Relaxed structures from a DFT study of F on O's site next to a vacancy of O in ZrO2 (P21/c); on the O site with 4 Zr at a mean 2.21 Å and the O site with 3 Zr at a mean 2.09 Å

They can include metastable forms, forms that only their symmetry keeps from distorting, and reference structures, such as a clean host or a free molecule. Many lattices were held, and may come from another functional. Learned potentials proposed many of the starting structures, and made any amorphous part.

A supercell with the defect (1 F, 94 O and 48 Zr atoms, net moment 1 μB), relaxed in HSE06:
143
Lattice="-4.2917 -10.4497 -5.2508 4.2917 -10.4497 5.2508 -11.1685 5.2249 5.2802" pbc="T T T"
Zr -3.385 -10.217 -3.744
O -4.951 -9.119 -2.748
O -4.492 -11.81 -2.5
O -4.5 -6.579 -2.495
O -2.627 -14.791 -1.823
O -7.769 -9.563 -1.833
O -2.621 -9.546 -1.84
O -2.618 -4.276 -1.839
Zr -6.056 -10.67 -1.523
Zr -6.091 -5.489 -1.526
Zr -3.808 -13.289 -1.078
Zr -8.981 -8.071 -1.086
Zr -3.817 -8.064 -1.093
O -2.091 -17.399 -0.795
O -7.244 -12.165 -0.795
O -2.106 -12.161 -0.786
O -7.267 -6.961 -0.777
O -12.443 -6.923 -0.767
O -2.115 -6.921 -0.78
O -0.181 -19.608 -0.114
O -5.378 -14.412 -0.112
O -0.24 -14.398 -0.122
O -10.545 -9.177 -0.103
O -5.38 -9.184 -0.117
O -0.225 -9.169 -0.125
O -10.533 -3.958 -0.102
O -5.403 -3.982 -0.122
O -0.279 -3.94 -0.118
O -4.92 -11.717 0.131
O -10.091 -6.501 0.141
O -4.936 -6.502 0.146
O -3.049 -13.96 0.804
O -8.206 -8.739 0.803
O -3.046 -8.736 0.794
O -13.332 -3.508 0.821
O -8.204 -3.515 0.805
O -3.053 -3.5 0.771
Zr -1.328 -18.08 1.089
Zr -6.492 -12.835 1.114
Zr -1.339 -12.835 1.096
Zr -11.672 -7.614 1.115
Zr -6.498 -7.619 1.124
Zr -1.334 -7.619 1.107
Zr -11.636 -2.383 1.13
Zr -6.506 -2.39 1.127
Zr -1.31 -2.437 1.168
Zr -4.253 -15.459 1.536
Zr 0.905 -15.448 1.52
Zr -4.245 -10.227 1.534
Zr 0.929 -10.22 1.538
Zr -9.405 -5.008 1.542
Zr -4.239 -5.009 1.55
Zr 0.921 -5.011 1.526
Zr -4.24 0.209 1.532
Zr -9.402 -10.224 1.551
O -2.543 -16.59 1.838
O -2.533 -11.344 1.84
O -2.521 -0.917 1.813
O -7.682 -11.334 1.852
O -12.854 -6.118 1.861
O -7.69 -6.124 1.85
O -2.536 -6.128 1.852
O -7.689 -0.905 1.855
O -0.685 -14.352 2.513
O -5.813 -14.329 2.514
O -10.972 -9.101 2.526
O -5.807 -9.102 2.515
O -0.669 -9.12 2.502
O -10.962 -3.88 2.528
O -5.801 -3.879 2.508
O -0.661 -3.886 2.518
O -5.806 1.338 2.516
O -5.362 -17.023 2.766
O -10.505 -11.783 2.773
O -5.354 -11.789 2.766
O -0.206 -11.825 2.76
O -10.522 -6.561 2.77
O -5.363 -6.562 2.789
O -0.204 -6.579 2.755
O -10.521 -1.337 2.78
O -5.357 -1.339 2.761
O -8.623 -14.763 3.435
O -3.489 -14.794 3.429
O -3.48 -9.553 3.427
O 1.67 -9.567 3.401
O -8.632 -9.543 3.438
O -8.63 -4.318 3.426
O -3.469 -4.325 3.427
O -8.636 0.898 3.438
Zr -6.935 -15.902 3.749
Zr -6.919 -10.668 3.746
Zr -1.774 -10.672 3.732
Zr -1.766 -5.468 3.748
Zr -6.935 -0.211 3.745
Zr -12.071 -10.669 3.757
Zr -6.938 -5.452 3.757
Zr -12.076 -5.439 3.753
Zr -12.088 -0.22 3.759
Zr 0.354 -13.352 4.142
Zr 0.503 -8.092 4.146
Zr -9.811 -13.275 4.177
Zr -4.68 -13.288 4.165
Zr -4.681 -8.067 4.178
Zr -9.829 -8.049 4.177
Zr -9.827 -2.833 4.173
Zr -4.671 -2.826 4.161
Zr -9.89 2.413 4.155
O -2.959 -12.176 4.468
O -8.114 -12.147 4.496
F 2.088 -12.137 4.469
O -8.133 -6.922 4.481
O -2.973 -6.938 4.482
O -8.12 -1.712 4.481
O -6.232 -9.194 5.146
O -1.08 -9.198 5.139
O -6.235 -3.959 5.133
O -10.936 -11.705 5.404
O -5.778 -11.728 5.398
O -0.632 -11.746 5.381
O -10.946 -6.486 5.406
O -0.639 -6.501 5.388
O -10.944 -1.259 5.403
O -5.786 -1.263 5.391
O -11.002 3.952 5.379
O -5.793 -6.516 5.455
O -3.892 -8.75 6.05
O 1.253 -8.749 6.042
O -9.089 -8.733 6.07
O -9.052 -3.511 6.057
O -3.913 -3.465 6.059
O -9.107 1.735 6.084
Zr -7.356 -7.628 6.412
Zr -2.193 -7.62 6.367
Zr -7.341 -2.383 6.367
Zr -5.096 -10.223 6.798
Zr -5.097 -5.005 6.779
O -8.555 -11.335 7.124
O -8.523 -6.113 7.11
O -3.403 -6.133 7.106
O -8.543 -0.89 7.107
O -6.636 -9.093 7.776
O -6.665 -3.858 7.765
Zr -7.639 -5.44 8.9
